Relaxed structures from a DFT study of the ligand transfer F* + Hacac → acac* + HF, which hands acac to a top Ga atom (originally bonded to 3 F and 2 O) on fluorinated β-Ga2O3(010), with 11.6 F per nm²

They can include metastable forms and reference structures, such as a clean host or a free molecule. Learned potentials proposed many of the starting structures, and made any amorphous part.

A slab (C5F32Ga48H8O58), relaxed in r2SCAN+rVV10 with the first 48 atoms held:
151
Lattice="11.595 0 0 -2.9132 11.8541 0 0 0 27.5" pbc="T T F"
F 0.421 1.846 6.002
F 6.207 1.847 6.006
F 2.45 10.017 6.001
F 8.243 10.016 6
F 1.438 5.93 6.186
F 7.235 5.929 6.186
F 4.337 5.929 6.371
F 10.134 5.93 6.371
Ga 0.072 5.023 7.224
Ga 5.868 5.022 7.224
Ga 2.802 6.839 7.224
Ga 8.6 6.838 7.224
F 1.545 0.019 7.572
F 7.342 0.02 7.572
Ga 1.18 1.976 7.566
Ga 6.975 1.976 7.567
O 1.456 3.825 7.609
F 4.438 3.794 7.647
O 7.253 3.825 7.608
F 10.237 3.793 7.646
O 1.418 8.035 7.608
O 7.216 8.034 7.609
F -1.565 8.067 7.646
F 4.232 8.066 7.645
Ga 1.692 9.885 7.566
Ga 7.489 9.884 7.566
F 1.327 11.842 7.574
F 7.126 11.844 7.573
O 0.003 5.939 8.832
O 2.871 5.923 8.832
O 5.801 5.938 8.832
O 8.669 5.922 8.832
O 2.711 2.022 8.922
O 8.508 2.022 8.923
Ga 2.882 4.02 8.894
Ga 8.68 4.019 8.893
Ga -0.009 7.841 8.893
Ga 5.79 7.84 8.894
O 0.161 9.838 8.921
O 5.959 9.839 8.92
Ga 4.268 1.071 9.055
Ga 10.066 1.071 9.054
O 0.104 1.823 9.086
O 5.9 1.823 9.087
O 2.77 10.037 9.085
O 8.567 10.038 9.085
Ga -1.396 10.79 9.053
Ga 4.402 10.79 9.053
Ga 5.765 4.843 10.318
Ga -0.035 4.854 10.327
Ga 2.905 7.019 10.312
Ga 8.713 7.01 10.323
O 4.155 3.973 10.382
O 9.955 3.974 10.38
O -1.282 7.898 10.378
O 4.514 7.894 10.376
Ga 7.138 1.853 10.549
O 7.338 3.847 10.466
O 1.539 3.853 10.472
O 1.337 8.024 10.471
O 7.134 8.002 10.467
O 4.262 0.077 10.613
O 10.068 0.054 10.584
Ga 1.349 1.862 10.56
Ga 1.527 10.02 10.568
Ga 7.331 9.996 10.558
O -1.395 11.804 10.583
O 4.419 11.795 10.581
Ga 2.98 4.086 11.897
Ga 8.779 4.078 11.899
O 0.053 5.884 11.864
O 5.848 5.853 11.869
O 2.811 6.003 11.856
O 8.6 5.989 11.862
Ga -0.108 7.803 11.9
Ga 5.695 7.769 11.886
O 2.795 2.09 11.997
O 8.603 2.081 11.97
O 0.082 9.794 11.994
O 5.894 9.761 11.978
Ga 10.171 1.074 12.121
O 0.172 1.968 12.076
O 5.973 1.951 12.054
O 2.69 9.926 12.09
O 8.507 9.886 12.073
Ga -1.492 10.782 12.122
Ga 4.319 10.76 12.112
Ga 4.367 1.072 12.194
O 4.173 4.127 13.426
O 9.979 4.144 13.407
Ga 5.831 4.819 13.389
Ga 0.011 4.89 13.406
Ga 8.617 6.967 13.41
Ga 2.813 7.057 13.359
O -1.355 7.734 13.382
O 4.469 7.757 13.37
Ga 7.281 1.883 13.509
O 1.57 3.941 13.51
O 7.409 3.906 13.505
O 7.069 7.932 13.535
O 1.243 7.975 13.511
O 1.46 0.01 13.613
Ga 1.449 1.912 13.551
Ga 7.239 9.941 13.552
Ga 1.437 9.991 13.6
O 4.399 11.841 13.591
O 7.237 11.843 13.612
O 4.33 0.04 13.742
F 5.74 2.11 14.658
O 8.674 2.095 14.835
F -0.105 2.151 14.804
F 2.797 6.012 14.849
F 3.008 9.665 14.77
O 5.825 9.733 14.846
F 8.785 9.72 14.811
O 2.829 2.145 14.85
Ga 8.868 3.946 14.926
Ga 2.983 4.013 14.878
F 5.854 5.902 14.872
F 8.535 5.916 14.92
F 0.108 5.962 14.896
Ga -0.272 7.91 14.888
Ga 5.569 7.882 14.87
O 0.005 9.751 14.869
Ga 10.08 0.916 15.212
Ga 4.466 10.935 15.206
Ga -1.381 10.955 15.22
Ga 4.24 1.014 15.385
F 0.02 0.015 16.084
F 3.08 11.759 16.099
F 2.822 -0.001 16.31
F 5.886 11.841 16.266
H 6.24 2.863 16.399
F 9.742 4.099 16.444
F -1.027 7.759 16.462
O 6.803 3.658 16.591
F 3.159 4.269 16.604
F 5.108 7.695 16.552
O 4.875 1.992 16.928
H 6.72 6.241 17.544
C 6.399 4.187 17.738
H 8.189 5.312 17.88
H 2.504 1.987 17.974
C 4.519 2.619 17.985
C 7.13 5.407 18.126
C 5.342 3.662 18.456
C 3.288 2.203 18.699
H 3.498 1.276 19.242
H 6.991 5.634 19.18
H 2.952 2.962 19.4
H 5.053 4.172 19.362

A slab (C5F32Ga48H8O58), relaxed in r2SCAN+rVV10 with the first 48 atoms held:
151
Lattice="11.595 0 0 -2.9132 11.8541 0 0 0 27.5" pbc="T T F"
F 0.421 1.846 6.002
F 6.207 1.847 6.006
F 2.45 10.017 6.001
F 8.243 10.016 6
F 1.438 5.93 6.186
F 7.235 5.929 6.186
F 4.337 5.929 6.371
F 10.134 5.93 6.371
Ga 0.072 5.023 7.224
Ga 5.868 5.022 7.224
Ga 2.802 6.839 7.224
Ga 8.6 6.838 7.224
F 1.545 0.019 7.572
F 7.342 0.02 7.572
Ga 1.18 1.976 7.566
Ga 6.975 1.976 7.567
O 1.456 3.825 7.609
F 4.438 3.794 7.647
O 7.253 3.825 7.608
F 10.237 3.793 7.646
O 1.418 8.035 7.608
O 7.216 8.034 7.609
F -1.565 8.067 7.646
F 4.232 8.066 7.645
Ga 1.692 9.885 7.566
Ga 7.489 9.884 7.566
F 1.327 11.842 7.574
F 7.126 11.844 7.573
O 0.003 5.939 8.832
O 2.871 5.923 8.832
O 5.801 5.938 8.832
O 8.669 5.922 8.832
O 2.711 2.022 8.922
O 8.508 2.022 8.923
Ga 2.882 4.02 8.894
Ga 8.68 4.019 8.893
Ga -0.009 7.841 8.893
Ga 5.79 7.84 8.894
O 0.161 9.838 8.921
O 5.959 9.839 8.92
Ga 4.268 1.071 9.055
Ga 10.066 1.071 9.054
O 0.104 1.823 9.086
O 5.9 1.823 9.087
O 2.77 10.037 9.085
O 8.567 10.038 9.085
Ga -1.396 10.79 9.053
Ga 4.402 10.79 9.053
Ga 5.764 4.843 10.316
Ga -0.037 4.85 10.32
Ga 2.907 7.019 10.315
Ga 8.713 7.009 10.323
O 4.157 3.968 10.371
O 9.956 3.966 10.373
O -1.282 7.9 10.376
O 4.515 7.894 10.375
O 7.332 3.838 10.472
O 1.539 3.85 10.467
O 1.34 8.028 10.472
O 7.136 8.005 10.465
O 4.263 0.082 10.617
O 10.066 0.054 10.583
Ga 7.131 1.848 10.568
Ga 1.346 1.86 10.559
Ga 1.53 10.023 10.57
Ga 7.33 9.997 10.556
O -1.394 11.805 10.58
O 4.415 11.793 10.587
O 0.057 5.889 11.849
Ga 2.981 4.083 11.881
Ga 8.781 4.061 11.889
O 5.864 5.858 11.86
O 2.813 6 11.857
O 8.61 5.975 11.856
Ga -0.104 7.808 11.895
Ga 5.696 7.77 11.886
O 2.791 2.084 12
O 8.59 2.077 11.983
O 0.087 9.796 11.993
O 5.889 9.763 11.983
Ga 10.161 1.076 12.12
O 5.974 1.932 12.094
O 0.163 1.973 12.069
O 2.687 9.948 12.097
O 8.512 9.882 12.067
Ga -1.489 10.783 12.116
Ga 4.32 10.774 12.132
Ga 4.36 1.068 12.204
O 4.215 4.108 13.364
O 10.013 4.119 13.373
Ga 5.856 4.837 13.387
Ga 0.04 4.889 13.382
Ga 2.812 7.033 13.376
Ga 8.623 6.971 13.394
O -1.348 7.736 13.375
O 4.464 7.735 13.368
Ga 1.432 1.928 13.545
O 1.599 3.948 13.492
O 7.415 3.898 13.53
O 7.068 7.921 13.514
O 1.25 7.961 13.517
Ga 7.244 9.931 13.541
O 1.458 0.019 13.601
Ga 7.246 1.876 13.577
Ga 1.447 9.995 13.611
O 4.407 11.831 13.63
O 7.241 11.837 13.604
O 4.324 0.056 13.774
F 5.723 2.102 14.784
F -0.114 2.167 14.802
Ga 3.089 4.01 14.847
O 0 9.749 14.846
F 3.005 9.676 14.755
F 8.784 9.691 14.803
O 8.677 2.095 14.853
O 2.776 2.179 14.879
Ga 8.922 3.942 14.88
F 0.08 5.938 14.886
F 5.898 5.913 14.876
F 8.587 5.908 14.894
F 2.751 5.954 14.864
Ga -0.257 7.904 14.879
Ga 5.556 7.863 14.875
O 5.868 9.704 14.858
Ga 10.092 0.911 15.206
Ga -1.406 10.935 15.194
Ga 4.526 10.898 15.239
Ga 4.157 1.037 15.392
F 0.017 0.005 16.061
F 3.268 11.664 16.256
F -0.178 11.832 16.291
F 5.976 11.822 16.286
F 3.927 4.239 16.382
F 9.671 4.083 16.465
F 4.848 7.737 16.469
F -0.933 7.763 16.488
H 5.532 3.402 16.927
O 4.62 1.742 17.074
O 6.397 3.712 17.285
H 1.76 11.052 18.022
C 5.051 1.274 18.187
C 6.715 3.085 18.387
H 8.73 3.697 18.361
C 4.485 0.009 18.727
H 3.401 0.112 18.809
C 6.039 1.979 18.886
C 7.896 3.66 19.067
H 7.682 4.698 19.336
H 1.997 11.61 19.694
H 6.378 1.579 19.829
H 8.168 3.096 19.954

A slab (C5F32Ga48H8O58), relaxed in r2SCAN+rVV10 with the first 48 atoms held:
151
Lattice="11.595 0 0 -2.9132 11.8541 0 0 0 27.5" pbc="T T F"
F 0.421 1.846 6.002
F 6.207 1.847 6.006
F 2.45 10.017 6.001
F 8.243 10.016 6
F 1.438 5.93 6.186
F 7.235 5.929 6.186
F 4.337 5.929 6.371
F 10.134 5.93 6.371
Ga 0.072 5.023 7.224
Ga 5.868 5.022 7.224
Ga 2.802 6.839 7.224
Ga 8.6 6.838 7.224
F 1.545 0.019 7.572
F 7.342 0.02 7.572
Ga 1.18 1.976 7.566
Ga 6.975 1.976 7.567
O 1.456 3.825 7.609
F 4.438 3.794 7.647
O 7.253 3.825 7.608
F 10.237 3.793 7.646
O 1.418 8.035 7.608
O 7.216 8.034 7.609
F -1.565 8.067 7.646
F 4.232 8.066 7.645
Ga 1.692 9.885 7.566
Ga 7.489 9.884 7.566
F 1.327 11.842 7.574
F 7.126 11.844 7.573
O 0.003 5.939 8.832
O 2.871 5.923 8.832
O 5.801 5.938 8.832
O 8.669 5.922 8.832
O 2.711 2.022 8.922
O 8.508 2.022 8.923
Ga 2.882 4.02 8.894
Ga 8.68 4.019 8.893
Ga -0.009 7.841 8.893
Ga 5.79 7.84 8.894
O 0.161 9.838 8.921
O 5.959 9.839 8.92
Ga 4.268 1.071 9.055
Ga 10.066 1.071 9.054
O 0.104 1.823 9.086
O 5.9 1.823 9.087
O 2.77 10.037 9.085
O 8.567 10.038 9.085
Ga -1.396 10.79 9.053
Ga 4.402 10.79 9.053
Ga -0.036 4.85 10.32
Ga 5.763 4.844 10.313
Ga 2.904 7.017 10.318
Ga 8.712 7 10.342
O 4.16 3.962 10.374
O 9.951 3.973 10.378
O -1.279 7.882 10.389
O 4.516 7.888 10.379
O 7.338 3.847 10.472
O 1.539 3.851 10.468
O 1.333 8.011 10.464
O 7.134 8.006 10.474
Ga 1.527 9.998 10.549
O 4.258 0.06 10.581
O 10.063 0.056 10.586
Ga 1.341 1.86 10.558
Ga 7.143 1.854 10.563
Ga 7.33 9.997 10.56
O -1.398 11.803 10.585
O 4.411 11.795 10.593
Ga 2.984 4.081 11.887
Ga 8.78 4.081 11.899
O 0.078 5.864 11.859
O 5.866 5.86 11.856
O 2.831 5.994 11.861
O 8.619 6 11.9
Ga -0.109 7.778 11.928
Ga 5.694 7.772 11.892
O 2.783 2.09 11.98
O 8.587 2.078 11.988
O 0.07 9.784 11.968
O 5.877 9.767 11.994
Ga 4.356 1.089 12.114
Ga 10.158 1.081 12.125
O 0.165 1.965 12.075
O 5.968 1.956 12.081
O 2.701 9.901 12.056
O 8.495 9.894 12.08
Ga -1.5 10.781 12.124
Ga 4.302 10.779 12.143
O 4.214 4.097 13.377
O 10.027 4.099 13.371
Ga 5.86 4.824 13.369
Ga 0.052 4.876 13.397
Ga 2.837 7.034 13.378
O -1.269 7.719 13.443
O 4.497 7.724 13.409
O 1.605 3.914 13.534
O 7.418 3.881 13.519
Ga 8.688 7.012 13.453
O 1.276 7.959 13.482
Ga 1.384 9.945 13.512
O 1.441 0.016 13.617
Ga 1.437 1.914 13.553
Ga 7.243 1.898 13.567
O 7.101 7.938 13.551
Ga 7.206 9.949 13.556
O 1.393 11.849 13.594
O 7.192 11.85 13.619
O 7.253 0 13.651
F 2.965 9.73 14.703
F -0.117 2.134 14.81
O 2.868 2.109 14.837
F 5.67 2.15 14.81
O -0.008 9.768 14.835
F 8.741 9.753 14.797
O 8.662 2.104 14.877
Ga 8.954 3.947 14.886
Ga 3.104 3.965 14.871
F 0.087 5.903 14.909
F 2.813 5.944 14.856
F 5.871 5.863 14.865
F 8.539 5.865 14.889
Ga 5.644 7.857 14.885
O 5.778 9.73 14.855
Ga -0.155 7.901 15.047
Ga 4.231 0.899 15.198
Ga 10.044 0.899 15.229
Ga -1.405 10.933 15.21
Ga 4.392 10.913 15.263
F 5.729 0.009 16.058
F 11.558 0.007 16.097
F 2.853 0.008 16.267
F -1.455 7.816 16.264
F 5.753 11.842 16.288
O 1.363 7.92 16.384
F 9.733 4.094 16.455
F 3.511 4.154 16.565
F 5.331 7.621 16.593
H 2.533 9.16 16.606
H 1.196 5.161 17.22
O 3.285 9.489 17.166
H -0.282 6.121 17.34
C 1.561 7.214 17.436
C 0.732 6.016 17.722
C 3.435 8.641 18.174
C 2.6 7.562 18.332
H 5.464 9.027 18.534
H 0.721 5.799 18.788
C 4.53 8.996 19.097
H 2.764 6.921 19.185
H 4.353 9.993 19.507
H 4.617 8.276 19.905

A slab (C5F31Ga48H7O58), relaxed in r2SCAN+rVV10 with the first 48 atoms held:
149
Lattice="11.595 0 0 -2.9132 11.8541 0 0 0 27.5" pbc="T T F"
F 0.421 1.846 6.002
F 6.207 1.847 6.006
F 2.45 10.017 6.001
F 8.243 10.016 6
F 1.438 5.93 6.186
F 7.235 5.929 6.186
F 4.337 5.929 6.371
F 10.134 5.93 6.371
Ga 0.072 5.023 7.224
Ga 5.868 5.022 7.224
Ga 2.802 6.839 7.224
Ga 8.6 6.838 7.224
F 1.545 0.019 7.572
F 7.342 0.02 7.572
Ga 1.18 1.976 7.566
Ga 6.975 1.976 7.567
O 1.456 3.825 7.609
F 4.438 3.794 7.647
O 7.253 3.825 7.608
F 10.237 3.793 7.646
O 1.418 8.035 7.608
O 7.216 8.034 7.609
F -1.565 8.067 7.646
F 4.232 8.066 7.645
Ga 1.692 9.885 7.566
Ga 7.489 9.884 7.566
F 1.327 11.842 7.574
F 7.126 11.844 7.573
O 0.003 5.939 8.832
O 2.871 5.923 8.832
O 5.801 5.938 8.832
O 8.669 5.922 8.832
O 2.711 2.022 8.922
O 8.508 2.022 8.923
Ga 2.882 4.02 8.894
Ga 8.68 4.019 8.893
Ga -0.009 7.841 8.893
Ga 5.79 7.84 8.894
O 0.161 9.838 8.921
O 5.959 9.839 8.92
Ga 4.268 1.071 9.055
Ga 10.066 1.071 9.054
O 0.104 1.823 9.086
O 5.9 1.823 9.087
O 2.77 10.037 9.085
O 8.567 10.038 9.085
Ga -1.396 10.79 9.053
Ga 4.402 10.79 9.053
Ga -0.033 4.846 10.315
Ga 5.762 4.851 10.326
Ga 2.908 7.013 10.318
Ga 8.715 7.014 10.32
O 4.156 3.974 10.387
O 9.954 3.974 10.374
O -1.282 7.906 10.377
O 4.516 7.888 10.376
O 7.334 3.849 10.467
O 1.541 3.852 10.466
O 1.343 8.024 10.472
O 7.132 8.001 10.467
O 4.266 0.076 10.611
O 10.064 0.053 10.583
Ga 1.352 1.86 10.552
Ga 7.131 1.854 10.561
Ga 1.534 10.018 10.57
Ga 7.329 9.997 10.559
O -1.394 11.8 10.582
O 4.413 11.796 10.586
O 0.063 5.895 11.839
Ga 2.987 4.077 11.908
Ga 8.771 4.081 11.885
O 5.846 5.85 11.886
O 2.822 5.993 11.861
O 8.605 5.995 11.861
Ga -0.103 7.806 11.895
Ga 5.697 7.77 11.888
O 2.794 2.085 11.973
O 8.591 2.086 11.975
O 0.09 9.787 11.992
O 5.892 9.766 11.981
Ga 10.157 1.077 12.12
O 0.163 1.965 12.06
O 5.968 1.961 12.076
O 2.694 9.932 12.096
O 8.506 9.871 12.073
Ga -1.493 10.765 12.111
Ga 4.321 10.771 12.127
Ga 4.364 1.073 12.19
O 10.015 4.129 13.36
Ga 5.832 4.826 13.417
Ga 0.038 4.896 13.368
Ga 2.831 7.033 13.373
Ga 8.623 6.987 13.404
O -1.332 7.721 13.393
O 4.469 7.77 13.361
Ga 1.431 1.897 13.52
Ga 7.262 1.899 13.546
O 1.582 3.937 13.474
O 7.421 3.921 13.52
O 4.182 4.109 13.462
O 7.068 7.938 13.541
O 1.269 7.961 13.526
Ga 7.233 9.94 13.556
Ga 1.444 9.998 13.602
O 7.232 11.842 13.608
O -1.468 11.852 13.592
O 4.392 11.853 13.61
O 4.348 0.049 13.74
F 5.769 2.157 14.746
O 2.813 2.113 14.787
O 8.691 2.107 14.832
F -0.108 2.16 14.798
F 2.891 5.964 14.85
O 0.002 9.748 14.843
F 3.003 9.693 14.791
F 8.789 9.711 14.818
Ga 2.953 3.955 14.894
Ga 8.941 3.951 14.871
F 0.134 5.925 14.879
F 5.886 5.921 14.896
F 8.594 5.916 14.899
Ga -0.222 7.899 14.886
Ga 5.542 7.896 14.88
O 5.823 9.742 14.859
Ga 10.077 0.91 15.212
Ga 4.452 10.948 15.229
Ga -1.382 10.955 15.202
Ga 4.28 1.04 15.371
F -0.004 0.016 16.071
F 3.056 11.802 16.126
F 8.778 0 16.272
F -0.12 11.839 16.279
F 9.677 4.089 16.461
F -0.807 7.718 16.525
F 4.855 7.734 16.481
O 2.486 4.319 16.624
O 4.377 2.144 16.902
H 0.049 4.312 17.644
C 2.105 3.816 17.744
C 3.771 1.964 18.022
C 0.9 4.485 18.313
H 1.057 5.566 18.32
C 2.719 2.774 18.444
H 1.144 11.75 18.38
C 4.254 0.845 18.885
H 5.337 0.925 18.992
H 0.655 4.133 19.311
H 2.294 2.546 19.411
H 3.779 0.835 19.862

A slab (C5F32Ga48H8O58), relaxed in r2SCAN+rVV10 with the first 48 atoms held:
151
Lattice="11.595 0 0 -2.9132 11.8541 0 0 0 27.5" pbc="T T F"
F 0.421 1.846 6.002
F 6.207 1.847 6.006
F 2.45 10.017 6.001
F 8.243 10.016 6
F 1.438 5.93 6.186
F 7.235 5.929 6.186
F 4.337 5.929 6.371
F 10.134 5.93 6.371
Ga 0.072 5.023 7.224
Ga 5.868 5.022 7.224
Ga 2.802 6.839 7.224
Ga 8.6 6.838 7.224
F 1.545 0.019 7.572
F 7.342 0.02 7.572
Ga 1.18 1.976 7.566
Ga 6.975 1.976 7.567
O 1.456 3.825 7.609
F 4.438 3.794 7.647
O 7.253 3.825 7.608
F 10.237 3.793 7.646
O 1.418 8.035 7.608
O 7.216 8.034 7.609
F -1.565 8.067 7.646
F 4.232 8.066 7.645
Ga 1.692 9.885 7.566
Ga 7.489 9.884 7.566
F 1.327 11.842 7.574
F 7.126 11.844 7.573
O 0.003 5.939 8.832
O 2.871 5.923 8.832
O 5.801 5.938 8.832
O 8.669 5.922 8.832
O 2.711 2.022 8.922
O 8.508 2.022 8.923
Ga 2.882 4.02 8.894
Ga 8.68 4.019 8.893
Ga -0.009 7.841 8.893
Ga 5.79 7.84 8.894
O 0.161 9.838 8.921
O 5.959 9.839 8.92
Ga 4.268 1.071 9.055
Ga 10.066 1.071 9.054
O 0.104 1.823 9.086
O 5.9 1.823 9.087
O 2.77 10.037 9.085
O 8.567 10.038 9.085
Ga -1.396 10.79 9.053
Ga 4.402 10.79 9.053
Ga 5.765 4.843 10.318
Ga -0.035 4.854 10.327
Ga 2.905 7.019 10.312
Ga 8.713 7.01 10.323
O 4.154 3.973 10.381
O 9.955 3.974 10.38
O -1.282 7.898 10.377
O 4.514 7.894 10.375
Ga 7.138 1.853 10.549
O 7.338 3.846 10.465
O 1.54 3.853 10.471
O 1.336 8.024 10.471
O 7.134 8.003 10.466
O 4.262 0.077 10.613
O 10.068 0.054 10.584
Ga 1.348 1.862 10.56
Ga 1.527 10.02 10.568
Ga 7.331 9.996 10.558
O -1.395 11.804 10.583
O 4.419 11.795 10.581
Ga 2.98 4.086 11.896
Ga 8.779 4.077 11.9
O 0.053 5.884 11.864
O 5.848 5.853 11.868
O 2.811 6.004 11.855
O 8.599 5.988 11.861
Ga -0.108 7.803 11.899
Ga 5.696 7.769 11.886
O 2.795 2.09 11.997
O 8.602 2.081 11.969
O 0.083 9.794 11.994
O 5.894 9.761 11.978
Ga 10.171 1.075 12.121
O 5.973 1.949 12.055
O 0.172 1.969 12.075
O 2.69 9.927 12.09
O 8.508 9.886 12.072
Ga -1.492 10.782 12.122
Ga 4.319 10.76 12.113
Ga 4.367 1.072 12.195
O 4.174 4.127 13.423
O 9.979 4.144 13.407
Ga 5.832 4.819 13.389
Ga 0.012 4.89 13.406
Ga 8.617 6.967 13.41
Ga 2.813 7.057 13.359
O -1.355 7.734 13.381
O 4.47 7.755 13.371
Ga 7.28 1.882 13.511
O 1.571 3.941 13.51
O 7.408 3.905 13.505
O 7.069 7.932 13.533
O 1.243 7.975 13.511
O 1.461 0.011 13.612
Ga 1.448 1.913 13.551
Ga 7.24 9.94 13.551
Ga 1.437 9.991 13.601
O 4.401 11.84 13.592
O 7.239 11.843 13.611
O 4.329 0.041 13.745
F 5.736 2.107 14.659
O 8.673 2.094 14.834
F -0.107 2.152 14.806
F 2.791 6.01 14.848
F 3.008 9.664 14.766
O 5.827 9.732 14.846
F 8.786 9.718 14.808
O 2.825 2.148 14.853
Ga 8.868 3.946 14.925
Ga 2.988 4.015 14.877
F 5.854 5.901 14.872
F 8.536 5.916 14.919
F 0.105 5.961 14.896
Ga -0.271 7.91 14.888
Ga 5.572 7.881 14.871
O 0.004 9.752 14.868
Ga 10.08 0.916 15.212
Ga 4.47 10.932 15.208
Ga -1.382 10.955 15.219
Ga 4.233 1.016 15.386
F 0.024 0.013 16.082
F 3.095 11.751 16.108
F 5.897 11.841 16.267
F -0.09 11.852 16.309
H 6.231 2.861 16.398
F 9.735 4.099 16.447
F -1.026 7.761 16.462
O 6.792 3.658 16.59
F 3.206 4.271 16.598
F 5.111 7.695 16.553
O 4.88 1.98 16.931
H 6.693 6.232 17.573
C 6.402 4.171 17.747
H 8.182 5.316 17.863
H 2.48 2.158 18.009
C 4.537 2.59 18.004
C 7.128 5.396 18.134
C 5.36 3.63 18.476
C 3.31 2.163 18.717
H 3.443 1.138 19.071
H 7.011 5.606 19.194
H 5.083 4.127 19.393
H 3.077 2.815 19.554

A slab (C5F32Ga48H8O58), relaxed in r2SCAN+rVV10 with the first 48 atoms held:
151
Lattice="11.595 0 0 -2.9132 11.8541 0 0 0 27.5" pbc="T T F"
F 0.421 1.846 6.002
F 6.207 1.847 6.006
F 2.45 10.017 6.001
F 8.243 10.016 6
F 1.438 5.93 6.186
F 7.235 5.929 6.186
F 4.337 5.929 6.371
F 10.134 5.93 6.371
Ga 0.072 5.023 7.224
Ga 5.868 5.022 7.224
Ga 2.802 6.839 7.224
Ga 8.6 6.838 7.224
F 1.545 0.019 7.572
F 7.342 0.02 7.572
Ga 1.18 1.976 7.566
Ga 6.975 1.976 7.567
O 1.456 3.825 7.609
F 4.438 3.794 7.647
O 7.253 3.825 7.608
F 10.237 3.793 7.646
O 1.418 8.035 7.608
O 7.216 8.034 7.609
F -1.565 8.067 7.646
F 4.232 8.066 7.645
Ga 1.692 9.885 7.566
Ga 7.489 9.884 7.566
F 1.327 11.842 7.574
F 7.126 11.844 7.573
O 0.003 5.939 8.832
O 2.871 5.923 8.832
O 5.801 5.938 8.832
O 8.669 5.922 8.832
O 2.711 2.022 8.922
O 8.508 2.022 8.923
Ga 2.882 4.02 8.894
Ga 8.68 4.019 8.893
Ga -0.009 7.841 8.893
Ga 5.79 7.84 8.894
O 0.161 9.838 8.921
O 5.959 9.839 8.92
Ga 4.268 1.071 9.055
Ga 10.066 1.071 9.054
O 0.104 1.823 9.086
O 5.9 1.823 9.087
O 2.77 10.037 9.085
O 8.567 10.038 9.085
Ga -1.396 10.79 9.053
Ga 4.402 10.79 9.053
Ga 5.764 4.843 10.316
Ga -0.036 4.85 10.32
Ga 2.907 7.019 10.315
Ga 8.713 7.009 10.322
O 4.157 3.968 10.371
O 9.956 3.966 10.373
O -1.282 7.9 10.376
O 4.515 7.894 10.375
O 7.332 3.838 10.472
O 1.539 3.85 10.467
O 1.34 8.028 10.472
O 7.136 8.005 10.465
O 4.263 0.082 10.617
O 10.066 0.054 10.583
Ga 7.131 1.848 10.568
Ga 1.346 1.86 10.559
Ga 1.53 10.023 10.57
Ga 7.33 9.997 10.556
O -1.394 11.805 10.58
O 4.415 11.793 10.587
O 0.058 5.889 11.849
Ga 2.981 4.083 11.881
Ga 8.781 4.061 11.889
O 5.864 5.858 11.86
O 2.814 6 11.857
O 8.61 5.975 11.856
Ga -0.104 7.807 11.895
Ga 5.697 7.77 11.886
O 2.791 2.084 12
O 8.59 2.077 11.983
O 0.088 9.796 11.993
O 5.889 9.762 11.983
Ga 10.161 1.076 12.12
O 5.974 1.933 12.094
O 0.164 1.973 12.07
O 2.687 9.947 12.097
O 8.512 9.881 12.067
Ga -1.489 10.783 12.116
Ga 4.32 10.774 12.131
Ga 4.36 1.068 12.204
O 4.215 4.108 13.364
O 10.014 4.119 13.374
Ga 5.856 4.837 13.386
Ga 0.04 4.889 13.383
Ga 2.813 7.033 13.376
Ga 8.623 6.971 13.394
O -1.348 7.736 13.376
O 4.465 7.734 13.368
Ga 1.432 1.927 13.546
O 1.599 3.947 13.492
O 7.416 3.898 13.53
O 7.069 7.921 13.514
O 1.25 7.961 13.517
Ga 7.244 9.93 13.541
O 1.457 0.019 13.6
Ga 7.245 1.876 13.576
Ga 1.447 9.995 13.611
O 4.408 11.831 13.629
O 7.241 11.837 13.604
O 4.324 0.056 13.774
F 5.723 2.104 14.785
F -0.114 2.167 14.803
Ga 3.088 4.009 14.846
O 0 9.749 14.846
F 3.005 9.674 14.755
F 8.784 9.691 14.803
O 8.678 2.094 14.852
O 2.777 2.178 14.878
Ga 8.922 3.942 14.879
F 0.079 5.938 14.887
F 5.899 5.912 14.875
F 8.588 5.908 14.894
F 2.751 5.954 14.864
Ga -0.256 7.905 14.88
Ga 5.558 7.862 14.875
O 5.867 9.704 14.859
Ga 10.091 0.91 15.206
Ga -1.407 10.935 15.194
Ga 4.525 10.898 15.238
Ga 4.159 1.037 15.393
F 0.014 0.004 16.061
F 3.262 11.668 16.247
F -0.18 11.832 16.292
F 5.972 11.821 16.284
F 3.919 4.239 16.385
F 9.662 4.083 16.468
F 4.854 7.734 16.47
F -0.927 7.764 16.491
H 5.513 3.413 16.949
O 4.616 1.74 17.079
O 6.377 3.723 17.309
H 1.722 11.047 17.985
C 5.056 1.262 18.185
C 6.707 3.083 18.399
H 8.714 3.719 18.367
C 1.584 11.844 18.717
H 3.42 0.109 18.855
C 6.043 1.965 18.886
C 7.887 3.659 19.08
H 7.663 4.689 19.371
H 2.049 11.561 19.657
H 6.39 1.555 19.822
H 8.174 3.081 19.953
